Relaxed structures: amorphous SiO2/HfO2 with an oxide layer of 50% Ta and 50% Zr

Each slab has the added oxide between SiO2 below and HfO2 above. Learned potentials melted, quenched and relaxed it. DFT then relaxed only its middle, for up to 12 steps.

A slab (Hf24O114Si24Ta4Zr4), relaxed in r2SCAN:
170
Lattice="10.5 0 0 0 10.5 0 0 0 30" pbc="T T F"
O 2.688 8.373 5.438
O 8.114 7.74 5.535
O 5.634 8.903 5.477
O 8.917 5.226 5.77
O 0.233 7.231 5.759
O 9.83 2.774 5.982
O 2.514 5.866 6.107
Si 4.132 8.754 6.139
O 7.098 3.295 6.186
Si 9.237 6.753 6.197
O 1.936 1.716 6.258
Si 1.753 7.309 6.285
Si 7.04 8.724 6.281
O 4.581 2.198 6.447
O 4.945 4.82 6.428
Si 8.638 3.799 6.483
O 7.721 10.191 6.501
O 3.812 10.216 6.747
Si 0.407 1.832 6.809
O 10.269 0.332 6.854
Si 5.612 3.394 6.851
Si 3.354 1.25 6.959
Si 3.883 5.871 7.003
O 4.424 7.41 7.027
Si 8.854 0.055 7.613
O 9.16 6.843 7.82
O 6.888 8.104 7.803
O 1.863 7.658 7.904
O 8.757 3.938 8.11
O 0.353 2.418 8.348
O 3.043 1.366 8.527
O 8.46 1.379 8.463
O 5.71 3.415 8.456
O 3.432 5.638 8.558
Si 8.254 7.881 8.675
O 9.001 9.326 8.658
Si 9.342 2.672 8.941
Si 2.546 6.866 9.182
Si 5.457 3.977 9.953
Si 3.52 1.643 10.059
O 5.581 5.624 10.06
O 7.779 7.235 10.075
O 2.884 8.121 10.12
O 1.709 5.871 10.194
O 4.094 3.158 10.317
O 4.61 0.454 10.362
O 5.452 8.37 10.434
O 9.482 2.963 10.505
Si 6.274 6.985 10.676
O 6.571 3.461 11.011
O 2.316 1.491 11.116
Si 4.94 9.663 11.283
Si 2.297 8.491 11.594
O 1.049 9.496 11.644
Si 1.669 5.631 11.799
Si 9.878 3.522 11.986
O 0.271 4.861 12.016
O 3.603 9.292 12.199
O 6.359 6.809 12.265
O 6.143 10.082 12.269
O 1.829 7.157 12.372
Zr 1.264 0.726 12.573
Si 6.987 3.479 12.573
O 2.794 4.789 12.646
O 8.514 3.961 12.711
O 0.07 2.301 12.793
O 6.878 1.992 13.157
O 6.143 4.519 13.477
Si 6.383 0.518 13.557
Si 5.953 6.13 13.666
O 4.395 6.326 14.093
Si 3.21 5.183 14.202
O 4.969 0.694 14.319
O 10.347 10.46 14.253
O 2.227 1.089 14.361
O 7.528 10.295 14.427
O 1.897 5.944 14.808
O 6.843 6.857 14.784
O 3.758 3.965 15.118
O 9.578 7.826 15.51
Ta 8.954 9.624 15.478
Zr 0.433 1.46 15.565
O 9.661 2.975 15.641
Ta 3.653 0.696 15.666
O 3.801 9.379 16.004
Zr 0.593 6.414 16.182
O 9.15 5.467 16.524
O 6.686 4.714 16.556
Zr 7.649 6.823 16.575
O 9.777 0.286 16.677
O 4.555 1.835 16.763
Ta 8.301 3.571 16.798
O 7.703 8.95 16.821
O 7.325 2.006 16.895
Hf 4.786 3.877 16.926
O 1.931 1.39 16.955
O 1.137 4.887 17.207
O 3.861 5.643 17.288
Hf 3.955 7.809 17.285
O 1.728 7.755 17.354
O 5.868 7.51 17.807
O 8.773 3.236 18.6
O 3.367 3.389 18.644
O 8.455 7.178 18.637
O 3.472 9.459 18.612
O 5.896 3.292 18.685
O 5.914 10.461 18.72
Hf 2.257 5.2 18.766
Hf 7.191 8.845 18.927
O 8.464 10.47 18.939
Hf 7.066 1.623 19.001
O 1.025 10.267 19.02
Hf 1.833 1.824 19.069
O 3.329 7.049 19.156
Ta 1.791 8.499 19.359
O 0.982 3.679 19.51
O 0.844 6.602 19.511
Hf 4.698 3.409 20.321
Hf 9.517 6.959 20.322
Hf 4.535 10.282 20.254
Hf 9.695 3.324 20.395
O 5.667 8.515 20.403
Hf 9.823 10.395 20.375
O 3.124 1.463 20.549
O 0.366 1.601 20.517
Hf 4.752 6.698 20.546
O 5.653 1.594 20.581
O 5.805 5.11 20.552
O 0.314 8.624 20.669
O 8.341 1.752 20.784
O 3.219 5.075 20.789
O 8.833 5.13 20.822
O 8.312 8.643 20.801
O 2.977 8.788 20.908
O 4.28 3.387 22.482
O 9.531 3.379 22.484
O 4.286 6.879 22.482
O 9.534 6.881 22.481
O 4.285 10.377 22.485
O 9.534 10.379 22.484
O 1.755 3.38 22.679
O 7.005 3.38 22.678
O 1.761 6.882 22.674
O 7.01 6.881 22.681
O 1.758 10.38 22.679
O 7.008 10.379 22.676
Hf 2.871 1.631 22.968
Hf 8.122 1.63 22.968
Hf 2.873 5.131 22.966
Hf 8.122 5.13 22.967
Hf 2.877 8.631 22.968
Hf 8.126 8.63 22.969
Hf 0.285 3.379 24.068
Hf 5.534 3.38 24.066
Hf 0.292 6.88 24.063
Hf 5.539 6.88 24.068
Hf 0.289 10.378 24.067
Hf 5.542 10.378 24.066
O 4.245 1.636 24.437
O 9.494 1.631 24.441
O 4.242 5.133 24.442
O 9.495 5.133 24.438
O 4.25 8.629 24.442
O 9.501 8.631 24.441
O 1.434 1.629 24.495
O 6.685 1.629 24.491
O 1.435 5.131 24.489
O 6.684 5.129 24.492
O 1.441 8.629 24.491
O 6.691 8.631 24.493

A slab (Hf24O114Si24Ta4Zr4), relaxed in r2SCAN:
170
Lattice="10.5 0 0 0 10.5 0 0 0 30" pbc="T T F"
O 8.064 9.692 5.437
O 6.904 7.275 5.678
O 8.141 2.042 5.878
O 1.685 6.778 5.948
O 1.143 9.414 5.942
O 9.667 7.594 5.953
O 4.306 6.373 6.075
Si 8.178 8.204 6.142
O 1.596 1.596 6.256
O 2.412 4.269 6.316
Si 8.206 0.493 6.432
Si 0.683 7.931 6.476
O 10.346 3.455 6.631
Si 2.838 5.842 6.602
Si 5.647 7.048 6.731
Si 0.858 0.258 6.824
O 9.749 0.4 6.946
Si 1.409 3.101 6.889
Si 8.802 3.103 6.955
O 8.108 4.556 7.13
O 6.993 0.261 7.527
O 5.395 8.51 7.46
O 7.948 8.412 7.763
O 6.148 6.028 7.879
O 0.767 7.976 8.106
O 4.393 2.19 8.159
O 2.857 6.079 8.196
Si 6.639 9.309 8.195
O 1.36 10.481 8.347
O 8.52 2.298 8.352
Si 7.375 5.182 8.447
O 1.627 2.932 8.476
O 5.294 10.093 9.108
Si 3.172 2.745 9.158
Si 0.899 9.18 9.197
Si 4.956 1.127 9.356
O 6.852 3.969 9.381
O 8.454 5.99 9.355
Si 3.543 5.788 9.633
Si 7.6 2.578 9.697
O 3.569 4.188 9.813
O 9.817 9.389 9.757
O 4.988 6.532 9.895
O 6.381 1.605 10.028
O 7.024 8.607 9.997
O 3.573 1.544 10.239
O 1.825 8.99 10.472
O 2.599 6.522 10.712
Si 8.633 8.855 10.711
Si 5.629 7.751 10.762
Si 8.962 5.923 10.875
O 8.505 2.679 11.077
O 10.1 4.791 11.221
O 4.316 8.578 11.242
O 9.156 7.441 11.339
Si 2.782 8.015 11.318
O 7.912 5.165 11.964
O 6.398 7.138 11.991
O 8.402 9.839 11.952
Si 8.986 3.863 12.061
O 2.293 7.876 12.842
O 3.517 5.447 13.502
Si 7.978 10.011 13.518
O 9.184 3.639 13.627
O 7.11 0.846 13.698
Zr 7.364 6.671 13.656
O 6.994 8.747 13.889
Si 2.912 6.913 13.992
O 9.27 6.662 14.137
O 4.92 2.775 14.212
O 0.003 1.729 14.448
O 4.35 7.563 14.406
O 9.286 9.936 14.488
O 6.384 5.175 14.603
Ta 4.521 4.446 14.782
O 4.167 10.255 14.886
O 1.753 6.691 15.097
Si 10.352 0.351 15.309
Zr 6.053 1.431 15.294
Ta 9.37 2.992 15.448
Ta 5.495 8.758 15.448
O 2.889 3.972 15.603
O 1.221 10.002 15.603
Hf 10.364 6.354 15.707
O 7.54 2.67 15.813
O 6.759 7.299 15.921
O 6.534 10.176 16.113
O 8.83 4.896 16.19
Ta 2.958 0.032 16.348
O 0.484 3.872 16.277
O 1.973 1.655 16.499
O 9.646 1.197 16.594
Si 1.968 3.255 16.679
O 5.08 4.682 16.715
O 9.787 7.843 16.744
Hf 6.918 5.575 16.772
O 4.455 1.272 16.874
O 4.297 8.513 16.868
O 2.637 3.534 18.151
O 2.952 10.055 18.274
O 8.135 6.099 18.408
O 8.212 2.997 18.545
O 5.659 6.416 18.501
O 0.277 6.249 18.63
O 3.111 6.454 18.605
O 0.31 9.949 18.596
O 8.309 9.908 18.553
O 0.212 2.908 18.736
Zr 9.585 8.239 18.695
Zr 9.473 1.15 18.822
O 5.365 2.936 18.814
Hf 4.276 4.758 18.834
O 5.516 9.898 18.839
Hf 4.456 1.113 18.919
Hf 4.311 8.136 18.888
Hf 9.5 4.603 19.028
O 2.828 1.307 20.098
Hf 1.65 2.997 20.137
Hf 1.686 6.442 20.094
Hf 1.628 9.987 20.086
Hf 6.921 2.919 20.159
Hf 6.953 6.385 20.164
O 8.119 8.058 20.223
Hf 7.029 9.864 20.155
O 8.084 1.177 20.333
O 2.835 8.319 20.253
O 2.863 4.646 20.366
O 8.128 4.657 20.513
O 5.557 4.756 20.543
O 0.346 8.172 20.496
O 0.31 1.141 20.58
O 5.621 1.173 20.634
O 0.324 4.672 20.622
O 5.581 8.051 20.578
O 1.474 2.921 22.254
O 6.73 2.918 22.262
O 1.479 6.417 22.254
O 6.73 6.411 22.259
O 1.474 9.915 22.253
O 6.724 9.921 22.261
O 4.2 2.917 22.447
O 9.444 9.918 22.445
O 9.45 2.921 22.458
O 4.202 6.417 22.455
O 9.451 6.421 22.451
O 4.198 9.92 22.456
Hf 0.06 1.167 22.734
Hf 5.315 1.17 22.745
Hf 0.065 4.672 22.739
Hf 5.317 4.667 22.742
Hf 0.064 8.171 22.735
Hf 5.312 8.169 22.742
Hf 2.727 2.917 23.838
Hf 7.978 2.918 23.849
Hf 2.726 6.416 23.841
Hf 7.98 6.418 23.843
Hf 2.724 9.917 23.84
Hf 7.978 9.917 23.842
O 1.427 1.167 24.206
O 6.681 1.172 24.221
O 1.429 4.673 24.216
O 6.681 4.667 24.22
O 1.431 8.169 24.211
O 6.683 8.167 24.212
O 3.869 1.172 24.266
O 9.122 1.163 24.262
O 3.871 4.663 24.261
O 9.124 4.673 24.267
O 3.872 8.167 24.266
O 9.125 8.17 24.264

A slab (Hf24O114Si24Ta4Zr4), relaxed in r2SCAN:
170
Lattice="10.5 0 0 0 10.5 0 0 0 30" pbc="T T F"
O 3.106 8.949 5.431
O 0.48 10.253 5.46
O 5.95 8.423 5.582
O 4.925 0.256 5.912
O 8.492 9.428 6.019
Si 4.584 9.181 6.109
O 8.967 1.576 6.16
Si 1.683 9.349 6.154
Si 9.61 0.079 6.339
O 7.892 6.78 6.257
Si 7.364 8.308 6.426
O 0.907 7.991 6.548
O 6.48 2.259 6.675
O 8.209 4.13 6.851
O 10.202 5.732 6.97
Si 5.309 1.259 7.116
Si 8.014 2.541 7.083
Si 8.597 5.654 7.201
O 3.987 2.076 7.484
O 2.145 10.183 7.466
Si 0.682 6.831 7.626
O 4.511 8.769 7.703
O 10.131 0.107 7.896
O 2.105 6.207 7.998
O 7.072 8.589 8.01
O 5.833 0.377 8.379
O 1.533 2.036 8.444
Si 1.116 0.447 8.459
Si 5.747 9.278 8.648
O 8.243 2.182 8.654
Si 3.064 2.583 8.682
O 3.358 4.165 8.75
O 8.265 6.064 8.751
O 0.012 7.313 9.031
Si 2.675 5.5 9.317
Si 9.092 7.13 9.724
O 3.792 6.518 9.948
O 0.862 10.248 9.913
O 8.81 8.717 10.035
O 3.483 1.926 10.121
O 5.469 8.696 10.111
Si 8.354 2.178 10.267
O 1.678 5.08 10.532
O 9.148 3.56 10.578
Si 9.883 9.877 10.599
O 9.093 0.801 10.68
Si 4.697 7.481 10.884
O 9.351 6.246 11.029
O 6.994 2.267 11.155
O 5.866 6.546 11.533
Si 9.257 4.766 11.647
Si 3.341 1.875 11.735
O 3.746 8.283 11.941
O 10.251 9.264 12.027
Si 1.634 4.553 12.079
O 2.634 0.485 12.232
O 2.494 3.184 12.226
O 4.8 1.706 12.417
Si 6.174 2.565 12.536
O 5.58 4.096 12.522
O 0.08 4.344 12.494
O 7.936 4.905 12.553
Si 6.417 5.474 12.616
O 2.144 5.716 13.11
Ta 3.219 9.52 13.304
O 10.301 7.065 13.398
O 7.714 8.899 13.617
Ta 9.555 8.835 13.795
O 7.045 2.207 13.873
O 6.282 6.222 14.032
Si 1.264 6.781 13.968
O 2.03 8.239 14.041
O 4.868 9.487 14.067
O 10.216 0.076 14.167
O 2.659 0.268 15.022
O 4.428 2.915 15.11
Zr 6.54 9.328 15.202
Si 6.841 6.1 15.548
O 1.074 6.416 15.545
Zr 0.698 0.7 15.719
O 8.394 5.733 15.737
O 9.693 8.278 15.667
Zr 7.521 1.811 15.805
O 8.066 10.478 15.867
O 3.555 5.366 15.952
O 5.694 0.662 16.053
Si 4.58 4.163 16.104
O 6.055 4.832 16.196
O 6.577 7.591 16.166
Zr 3.823 1.38 16.317
O 9.729 2.172 16.412
O 1.796 2.307 16.519
Hf 9.783 6.64 16.819
Hf 2.525 6.657 17
O 3.622 8.24 17.198
O 0.42 4.789 17.308
O 0.807 10.321 17.416
O 4.253 3.306 17.497
O 7.244 2.842 17.563
Ta 0.432 3.049 17.701
O 0.913 7.386 18.057
O 3.494 0.552 18.268
O 9.035 7.844 18.503
O 8.725 5.363 18.577
O 2.74 5.718 18.793
O 5.896 7.748 18.841
Hf 4.211 9.052 18.891
Hf 0.257 9.167 18.901
O 5.954 10.308 18.872
O 9.016 10.371 18.931
Ta 7.542 3.941 19.026
O 5.787 4.755 19.094
O 1.859 2.745 19.153
O 9.583 2.816 19.154
Hf 3.639 3.942 19.304
Hf 7.482 8.964 19.285
O 2.221 9.206 19.591
Hf 2.502 0.879 20.043
Hf 9.131 1.229 20.348
O 7.321 2.415 20.278
Hf 9.284 6.416 20.348
Hf 5.75 1.096 20.414
O 4.143 2.308 20.355
Hf 5.722 6.422 20.38
Hf 2.033 6.881 20.443
O 3.998 7.589 20.429
O 0.512 0.389 20.542
O 0.237 7.901 20.62
O 7.569 7.605 20.732
O 0.564 5.374 20.786
O 4.149 10.321 20.837
O 7.654 5.047 20.851
O 4.064 5.095 20.916
O 7.509 10.395 20.899
O 2.293 1.07 22.482
O 5.794 1.07 22.486
O 9.294 1.071 22.485
O 2.295 6.322 22.491
O 5.794 6.318 22.488
O 9.298 6.322 22.488
O 2.298 3.795 22.68
O 5.796 3.791 22.682
O 9.297 3.795 22.685
O 2.297 9.043 22.683
O 5.798 9.041 22.68
O 9.296 9.043 22.682
Hf 0.547 4.91 22.973
Hf 4.047 4.908 22.971
Hf 7.547 4.907 22.97
Hf 0.546 10.158 22.966
Hf 4.048 10.156 22.965
Hf 7.548 10.158 22.969
Hf 2.297 2.32 24.068
Hf 5.796 2.319 24.072
Hf 9.297 2.32 24.071
Hf 2.296 7.572 24.076
Hf 5.796 7.571 24.072
Hf 9.296 7.571 24.073
O 0.546 1.025 24.438
O 4.046 1.024 24.436
O 7.547 1.024 24.443
O 0.545 6.276 24.447
O 4.048 6.275 24.444
O 7.547 6.275 24.441
O 0.549 3.465 24.495
O 4.046 3.466 24.496
O 7.545 3.465 24.497
O 0.546 8.719 24.495
O 4.048 8.717 24.496
O 7.545 8.716 24.496

A slab (Hf24O114Si24Ta4Zr4), relaxed in r2SCAN:
170
Lattice="10.5 0 0 0 10.5 0 0 0 30" pbc="T T F"
O 5.563 3.87 5.454
O 8.309 4.967 5.469
O 2.836 3.386 5.689
O 0.028 6.51 5.728
O 0.514 9.245 5.844
O 0.252 3.848 5.952
O 1.137 1.319 6.146
Si 7.028 4.199 6.156
Si 9.777 5.136 6.19
O 6.629 0.207 6.349
Si 4.324 3.213 6.331
O 9.182 0.542 6.368
O 7.637 2.713 6.364
Si 1.472 2.885 6.425
O 4.456 1.588 6.459
O 4.326 9.26 6.508
Si 0.607 7.782 6.558
Si 0.201 0.11 6.679
Si 5.103 0.162 6.901
Si 7.81 1.194 6.864
O 2.194 7.564 6.876
Si 3.623 8.075 7.447
O 6.644 5.121 7.451
O 4.559 6.758 7.66
O 4.365 4.037 7.753
O 9.522 5.233 7.778
O 10.154 7.907 7.881
O 1.792 2.909 8.017
Si 5.218 5.362 8.219
O 0.399 10.289 8.301
O 5.194 0.178 8.508
O 7.838 1.337 8.466
O 3.38 8.829 8.872
Si 10.381 8.952 9.114
Si 9.617 4.613 9.327
Si 2.024 3.709 9.38
O 8.36 3.623 9.642
O 2.513 5.279 9.62
Si 4.513 9.739 9.624
Si 7.492 2.243 9.802
O 0.445 3.773 9.82
O 5.281 5.127 9.793
O 3.322 2.913 9.994
O 9.18 9.54 10.034
O 0.712 8.067 10.236
O 5.961 2.718 10.279
O 9.667 5.921 10.283
O 5.57 8.673 10.252
Si 4.679 3.726 10.485
O 4.012 0.171 10.843
O 7.926 1.183 10.928
Si 2.953 5.73 11.162
Si 0.18 6.825 11.173
O 3.77 7.094 11.297
Si 8.678 10.322 11.366
Si 5.15 7.878 11.61
O 3.913 4.518 11.755
O 1.478 6.016 11.836
O 6.342 6.976 12.173
O 7.762 9.3 12.211
Si 4.337 0.094 12.434
O 9.813 0.305 12.457
O 9.849 7.244 12.498
O 4.727 9.026 12.724
O 5.466 1.172 12.897
O 2.969 0.357 13.23
O 8.008 1.952 13.428
Ta 7.7 7.748 13.373
Si 9.488 1.338 13.679
O 0.242 2.363 13.747
Si 6.45 1.997 13.919
O 6.176 3.565 14.104
O 8.096 5.985 14.185
Zr 10.336 6.723 14.497
O 6.483 8.382 14.548
O 9.098 8.403 14.666
Si 2.702 0.407 14.827
O 0.02 4.787 14.963
Ta 1.196 3.354 15.106
O 9.227 0.72 15.202
O 2.597 4.654 15.175
O 1.224 10.48 15.159
O 2.936 1.942 15.341
O 1.075 7.86 15.329
O 6.312 1.24 15.397
Zr 6.949 4.843 15.467
O 5.241 6.015 15.46
Zr 4.831 8.137 15.645
O 3.882 10.096 15.656
Hf 10.266 9.458 16.025
O 7.894 3.259 16.476
Hf 3.78 5.121 16.631
Ta 7.897 1.194 16.695
O 0.675 2.784 16.725
O 4.815 3.472 16.678
O 7.684 6.412 16.835
Hf 4.444 1.549 16.935
O 5.937 8.58 17.136
O 8.124 9.784 17.055
O 3.721 7.208 17.159
O 9.898 7.815 17.253
Ta 7.922 7.872 17.858
O 6.498 1.637 18.015
O 0.06 10.141 17.994
O 9.095 1.655 18.113
O 2.865 1.837 18.199
O 2.542 4.596 18.263
O 4.738 0.06 18.405
O 6.339 4.652 18.448
Hf 1.157 3.054 18.658
Hf 7.876 3.386 18.735
O 9.778 4.206 18.652
Hf 4.562 8.456 18.741
O 2.594 9.162 18.849
Hf 0.726 8.446 18.879
O 6.513 7.497 19.232
O 9.041 7.287 19.419
O 1.121 6.679 19.777
Hf 3 0.548 19.872
Zr 9.56 0.509 19.918
O 0.997 1.544 19.946
O 4.186 6.838 19.896
Hf 6.128 0.699 20.046
Hf 2.763 5.476 20.1
Hf 9.846 5.615 20.088
Hf 6.007 5.691 20.066
O 7.815 1.98 20.235
O 7.913 9.867 20.274
O 4.495 1.69 20.453
O 1.042 4.246 20.505
O 7.931 4.718 20.467
O 0.485 9.487 20.513
O 4.595 9.555 20.546
O 4.448 4.428 20.562
O 2.676 0.301 22.152
O 6.181 0.298 22.151
O 9.679 0.302 22.152
O 2.685 5.551 22.165
O 6.184 5.55 22.165
O 9.687 5.555 22.172
O 2.684 8.271 22.349
O 6.183 8.269 22.35
O 2.68 3.024 22.357
O 6.183 3.023 22.354
O 9.682 3.027 22.36
O 9.683 8.274 22.358
Hf 4.432 4.139 22.646
Hf 0.934 9.389 22.634
Hf 4.433 9.387 22.632
Hf 7.932 9.387 22.636
Hf 0.933 4.142 22.653
Hf 7.932 4.141 22.651
Hf 2.679 1.549 23.74
Hf 6.181 1.549 23.739
Hf 9.68 1.549 23.741
Hf 2.686 6.805 23.747
Hf 6.183 6.803 23.748
Hf 9.685 6.806 23.754
O 0.928 0.254 24.109
O 4.431 0.256 24.103
O 7.929 0.255 24.108
O 0.941 5.508 24.129
O 4.436 5.508 24.12
O 7.933 5.508 24.126
O 0.93 2.696 24.174
O 4.43 2.697 24.169
O 7.929 2.696 24.173
O 0.937 7.952 24.168
O 4.434 7.953 24.168
O 7.932 7.951 24.169

A slab (Hf24O114Si24Ta4Zr4), relaxed in r2SCAN:
170
Lattice="10.5 0 0 0 10.5 0 0 0 30" pbc="T T F"
O 8.124 0.929 5.49
O 7.974 6.078 5.634
O 9.106 3.44 5.691
O 7.489 8.835 5.707
O 5.513 0.102 5.803
O 0.269 1.223 5.762
Si 9.298 1.867 6.128
Si 7.098 10.354 6.152
O 2.879 0.58 6.302
O 4.642 2.486 6.395
Si 8.251 4.642 6.413
O 5.643 7.14 6.427
Si 7.268 7.373 6.388
O 6.774 4.021 6.612
O 4.247 4.987 6.649
O 1.047 9.253 6.567
Si 1.318 0.357 6.683
Si 4.408 0.924 6.687
O 2.831 7.26 6.746
Si 5.257 3.793 7.081
Si 4.265 6.544 7.07
Si 1.547 7.996 7.473
O 9.171 1.807 7.748
O 7.22 0.104 7.764
O 9.016 5.047 7.802
O 0.276 7.023 7.756
O 8.074 7.434 7.821
O 1.049 0.831 8.22
O 4.71 0.629 8.277
Si 9.333 6.546 8.376
O 5.75 8.758 8.58
O 5.366 3.629 8.694
O 4.401 6.579 8.692
Si 6.03 10.327 8.818
Si 10.263 1.562 8.901
O 2.059 8.61 8.881
O 0.206 3.07 9.348
O 2.837 3.448 9.254
Si 5.131 7.662 9.613
Si 4.322 3.529 9.907
O 9.406 6.548 9.986
O 9.742 0.678 10.113
Si 1.502 3.479 10.189
O 6.331 0.147 10.374
Si 2.497 8.741 10.413
O 6.247 7 10.562
O 4.052 8.355 10.586
O 1.442 4.977 10.796
O 2.404 10.265 10.928
O 4.566 2.357 11.076
O 4.496 4.691 11.091
O 1.603 7.673 11.223
O 1.626 2.341 11.334
Si 9.046 6.029 11.484
O 8.416 4.589 11.581
Si 9.494 0.645 11.718
Si 1.377 6.214 11.843
O 8.37 10.007 11.914
Si 6.766 10.27 11.89
Si 1.823 0.855 11.955
Si 6.528 7.276 12.136
Si 4.767 3.521 12.242
O 9.011 2.035 12.29
O 8.143 7.132 12.277
O 0.392 0.25 12.441
O 6.158 8.842 12.435
O 10.381 6.135 12.457
O 6.114 3.467 13.047
O 2.438 6.041 13.039
O 6.375 0.645 13.182
Hf 8.049 3.453 13.246
O 5.728 6.401 13.195
O 2.721 1.136 13.258
O 3.592 3.649 13.434
Si 2.98 5.031 14.14
O 0.041 8.363 14.192
O 8.42 5.142 14.348
Hf 9.248 7.041 14.794
O 7.46 7.926 14.774
Zr 6.634 9.82 14.754
Ta 2.4 2.134 14.866
O 1.712 4.217 14.859
O 8.364 2.681 15.136
O 0.859 1.273 15.164
O 3.949 5.693 15.191
Hf 5.669 6.782 15.164
O 8.61 10.419 15.253
O 5.104 8.683 15.51
Zr 0.121 9.797 15.553
O 3.682 1.104 15.661
O 10.015 5.63 16.202
Hf 8.217 4.353 16.334
O 6.746 5.714 16.398
O 6.294 0.399 16.454
O 2.049 9.112 16.454
O 9.592 8.148 16.562
Ta 1.04 4.625 16.822
Zr 8.278 1.148 16.875
O 2.34 3.046 16.863
O 1.972 6.334 17.095
O 7.074 2.796 17.169
O 9.999 3.369 17.176
Zr 4.39 0.247 17.265
O 10.111 0.112 17.428
Ta 2.384 7.994 17.861
O 4.665 1.937 18.285
O 4.159 8.872 18.251
Hf 9.383 8.828 18.427
O 7.746 9.982 18.402
O 2.608 0.666 18.599
O 4.56 4.418 18.602
O 1.255 4.373 18.692
O 8.011 4.558 18.66
Hf 2.776 2.743 18.844
Hf 6.261 3.154 18.932
O 0.989 8.653 18.909
O 8.68 1.838 19.075
Hf 9.978 3.324 19.251
O 8.738 7.309 19.488
O 3.294 6.879 19.622
O 0.985 2.059 19.846
Hf 1.224 0.04 20.064
Hf 7.736 0.394 20.237
Ta 4.36 5.38 20.19
Hf 7.865 5.784 20.25
O 5.811 6.841 20.204
Hf 4.607 8.502 20.227
O 6.373 1.762 20.269
O 9.744 9.952 20.414
O 3.063 4.019 20.642
O 6.158 4.43 20.655
O 9.484 4.496 20.738
O 2.822 9.466 20.73
O 6.23 9.511 20.69
O 0.977 0.329 22.348
O 4.477 0.337 22.345
O 7.977 0.337 22.347
O 4.477 5.588 22.349
O 0.981 5.579 22.352
O 7.976 5.589 22.352
O 0.979 3.054 22.542
O 4.478 3.062 22.545
O 7.981 3.063 22.54
O 0.977 8.303 22.533
O 4.478 8.31 22.547
O 7.977 8.31 22.545
Hf 2.728 4.175 22.834
Hf 6.229 4.179 22.83
Hf 9.731 4.177 22.833
Hf 2.726 9.424 22.826
Hf 6.227 9.427 22.832
Hf 9.728 9.426 22.827
Hf 0.977 1.586 23.933
Hf 4.476 1.589 23.93
Hf 7.978 1.593 23.929
Hf 0.978 6.841 23.931
Hf 4.477 6.839 23.936
Hf 7.977 6.842 23.936
O 2.726 0.294 24.298
O 6.224 0.299 24.301
O 9.726 0.296 24.3
O 2.73 5.546 24.306
O 6.226 5.548 24.304
O 9.728 5.548 24.305
O 2.725 2.736 24.363
O 6.23 2.739 24.355
O 9.728 2.738 24.36
O 2.722 7.988 24.357
O 6.228 7.99 24.364
O 9.731 7.99 24.356
